MgTlInSnS4 (I222)

MgTlInSnS4 was built from MgTl2SnS4 (I-42m; itself a constructed crystal) by replacing 50% of the Tl by In in an ordered pattern.

How was it computed?
HSE06: hybrid DFT (our DFT code), gave the structure
r2SCAN: meta-GGA DFT (our DFT code), relaxed for itself
PET-OMAD-S: machine-learned potential, relaxed for itself

Computing times, on virtual CPUs of a shared AMD EPYC server
Method | k-points | One run
HSE06 (our DFT code) | 5×5×5 | 98 s on 2 CPUs
HSE06 (VASP) | 3×3×3 | not given
r2SCAN (our DFT code) | 5×5×5 | 52 s on 1 CPU
r2SCAN+rVV10 (VASP) | 5×5×5 | not given
DD-RSH-CAM (our DFT code) | 3×3×3 | 81 s on 1 CPU
PET-OMAD-S | n/a | under 1 s on 1 CPU
One run is the wall time to compute the 8-atom cell from scratch, at fixed geometry with those k-points, plus any analysis of its bands, orbitals and charges, which differs between methods. One run of DD-RSH-CAM (our DFT code) leaves out the run for its permittivity. Semilocal runs correct the energies, forces and stresses of HSE06 (VASP) for a coarse k-mesh, and a single run's time leaves them out.

A machine-learned potential finds that this structure, once disturbed, distorts and gains at least 10 meV per atom. Spin-orbit coupling is left out of the properties listed below, though the crystal holds Tl. The formation energy's elemental references include the S8 molecule.

What does the calculation predict?
Property | HSE06 | r2SCAN | PET-OMAD-S
Band gap (eV) | 0.99 | 0.71 | n/a
Formation energy (eV/atom) | −0.666 | −0.745 | −0.610
Volume per atom (Å³) | 25.67 | 25.41 | 23.94
Harmonic-mean electron mass (m_e) | n/a | 0.322 | n/a
Harmonic-mean hole mass (m_e) | n/a | 0.54 | n/a

In HSE06 the gap is direct. PBEsol in our DFT code disagrees on the band gap, giving 0.19 eV. AK13 in the program VASP disagrees on the band gap, giving 1.37 eV.

What is known of its stability?
At 0 K, PBEsol in our DFT code finds it unstable, with imaginary vibration at the zone centre (down to 30i cm⁻¹).

Where are the atoms?
The crystal is orthorhombic (I222). Its primitive cell in extended XYZ format, in Å:
8
Lattice="-3.968 3.9606 3.2673 3.968 -3.9606 3.2673 3.968 3.9606 -3.2673" pbc="T T T"
Mg 0 0 0
S -1.289 1.289 1.697
S 1.289 1.289 4.838
S 5.257 2.672 -1.571
S 2.679 2.672 1.571
Sn 0 0 3.267
In 3.968 0 0
Tl 0 3.961 0